Relaxed structures from a DFT study of the aqueous equilibrium [Cu(H2O)4]⁺ + CHO2⁻ ⇌ [Cu(CHO2)(H2O)3] + H2O; ligand, in any protonation state: formate

They can include metastable forms and fragments. Learned potentials proposed many of the starting structures.

A dissolved species (1 C, 1 Cu, 5 H and 4 O atoms, singlet), relaxed in B3LYP-D4 in a continuum of water:
11
pbc="F F F"
Cu 0.506 -0.757 0.197
O 1.671 0.755 -0.02
C 1.286 1.963 -0.153
O 0.108 2.375 -0.157
H 2.107 2.703 -0.276
O -0.176 -2.578 0.495
O -1.611 0.313 0.198
H 0.365 -3.311 0.158
H -1.074 -2.737 0.159
H -2.075 0.121 -0.631
H -1.109 1.152 0.029

A dissolved species (1 C, 1 Cu, 3 H and 3 O atoms, singlet), relaxed in B3LYP-D4 in a continuum of water:
8
pbc="F F F"
Cu 0.444 0.096 0.51
O 0.23 -1.362 -0.653
C -0.566 -1.304 -1.661
O -1.265 -0.337 -1.99
H -0.595 -2.238 -2.265
O 0.785 1.54 1.732
H 0.189 2.304 1.65
H 0.778 1.3 2.676

A dissolved species (1 C, 1 Cu, 3 H and 3 O atoms, singlet), relaxed in B3LYP-D4 in a continuum of water:
8
pbc="F F F"
Cu 0.221 -0.078 -0.565
O -1.085 0.433 2.163
C 0.148 0.332 2.181
O 0.911 0.114 1.169
H 0.698 0.431 3.143
O -0.429 -0.245 -2.367
H 0.128 0.167 -3.05
H -0.592 -1.154 -2.675

A dissolved species with 12 outer waters (1 C, 1 Cu, 27 H and 15 O atoms, singlet), relaxed in B3LYP-D4 in a continuum of water:
44
pbc="F F F"
Cu -1.91 -0.711 0.628
O -2.66 1.407 2.655
C -2.705 0.246 3.101
O -2.4 -0.814 2.453
H -3.028 0.077 4.15
O -1.427 -0.527 -1.196
H -0.724 0.199 -1.25
H -1.035 -1.339 -1.639
O 0.377 -3.597 0.909
H -0.497 -3.588 0.491
H 0.984 -3.222 0.226
O 0.266 -1.863 3.045
H 0.321 -2.501 2.292
H -0.664 -1.571 3.035
O 2.002 -2.507 -1.031
H 2.26 -1.569 -0.813
H 2.819 -2.97 -1.268
O 1.602 0.408 2.146
H 1.124 -0.395 2.468
H 0.897 1.069 1.949
O -3.392 3.444 4.372
H -3.723 4.156 3.805
H -3.141 2.724 3.747
O -0.299 2.279 1.352
H -1.176 1.969 1.658
H -0.244 2.061 0.398
O -0.314 2.178 -3.825
H 0.19 1.748 -4.532
H -1.165 1.678 -3.775
O -2.675 0.805 -3.361
H -2.964 0.171 -4.035
H -2.381 0.254 -2.603
O 2.489 0.049 -0.391
H 2.235 0.155 0.565
H 3.407 0.394 -0.48
O -0.352 -2.629 -2.382
H 0.565 -2.624 -2.01
H -0.249 -2.468 -3.332
O 0.305 1.419 -1.26
H 1.187 1.001 -1.101
H 0.267 1.74 -2.193
O 5.065 1.035 -0.658
H 5.094 1.823 -1.224
H 5.67 0.408 -1.086

A dissolved species with 12 outer waters (1 C, 1 Cu, 29 H and 16 O atoms, singlet), relaxed in B3LYP-D4 in a continuum of water:
47
pbc="F F F"
Cu 1.929 0.333 -0.271
O 3.03 1.902 -0.141
C 2.656 3.106 -0.344
O 1.514 3.472 -0.687
H 3.446 3.872 -0.192
O 1.244 -1.463 -0.363
O -0.231 1.388 -0.116
H 1.862 -2.239 -0.47
H 0.436 -1.593 -0.948
H -0.67 1.173 -0.974
H 0.224 2.245 -0.274
O 0.049 -2.281 2.008
H 0.502 -1.895 1.223
H -0.028 -1.538 2.655
O 2.04 -4.174 2.22
H 1.65 -5.054 2.336
H 1.279 -3.544 2.264
O 0.572 2.711 -3.285
H 1.324 2.308 -3.746
H 0.924 2.958 -2.404
O -2.179 0.724 1.64
H -2.364 -0.19 1.322
H -1.456 1.041 1.04
O -2.346 -1.907 0.719
H -1.56 -2.194 1.249
H -3.058 -2.527 0.934
O -1.001 -1.708 -1.723
H -1.167 -0.801 -2.071
H -1.596 -1.799 -0.945
O -1.374 0.889 -2.569
H -2.249 1.346 -2.502
H -0.734 1.533 -2.954
O 2.887 -3.557 -0.32
H 2.615 -3.885 0.575
H 2.665 -4.274 -0.933
O 5.649 1.425 0.592
H 4.721 1.6 0.314
H 6.018 0.881 -0.119
O -0.383 -0.069 3.605
H -0.826 -0.247 4.448
H -1.09 0.28 3.01
O -4.142 2.27 0.492
H -5.008 1.967 0.804
H -3.484 1.692 0.956
O -3.799 2.108 -2.222
H -3.964 2.139 -1.246
H -4.525 1.578 -2.584

A dissolved species with 12 outer waters (1 C, 1 Cu, 31 H and 17 O atoms, singlet), relaxed in B3LYP-D4 in a continuum of water:
50
pbc="F F F"
Cu 0.317 -0.026 0.01
O 2.3 0.145 -0.327
C 2.861 0.946 -1.14
O 2.282 1.83 -1.809
H 3.961 0.834 -1.249
O -0.855 0.044 1.744
O -0.933 -1.387 -1.15
O -0.31 2.086 -0.98
H -1.795 0.222 1.484
H -0.531 0.757 2.344
H -1.54 -0.749 -1.597
H -1.518 -1.9 -0.54
H 0.597 2.094 -1.369
H -0.272 2.683 -0.193
O 2.066 -2.484 2.599
H 2.292 -2.617 1.646
H 1.088 -2.554 2.643
O -3.374 0.07 0.726
H -3.178 0.35 -0.198
H -3.31 -0.907 0.695
O -2.498 0.731 -1.832
H -2.956 1.064 -2.637
H -1.757 1.352 -1.634
O -2.578 -2.664 0.63
H -1.998 -2.79 1.419
H -2.978 -3.527 0.442
O -3.797 1.66 -4.098
H -4.759 1.718 -3.985
H -3.679 1.073 -4.862
O 2.845 -2.571 -0.06
H 2.804 -1.595 -0.162
H 2.184 -2.893 -0.716
O -0.105 3.668 1.255
H -0.953 4.041 1.538
H 0.161 3.057 1.982
O 0.945 -3.202 -2.004
H 0.528 -4.075 -1.962
H 0.225 -2.564 -1.785
O 2.699 0.215 2.512
H 2.461 -0.736 2.649
H 2.705 0.301 1.537
O 0.615 1.809 3.163
H 1.422 1.247 3
H 0.579 1.973 4.117
O -0.754 -2.477 2.682
H -0.792 -1.51 2.458
H -1.1 -2.55 3.584
O 3.853 3.332 -3.495
H 3.255 3.681 -4.172
H 3.274 2.796 -2.902
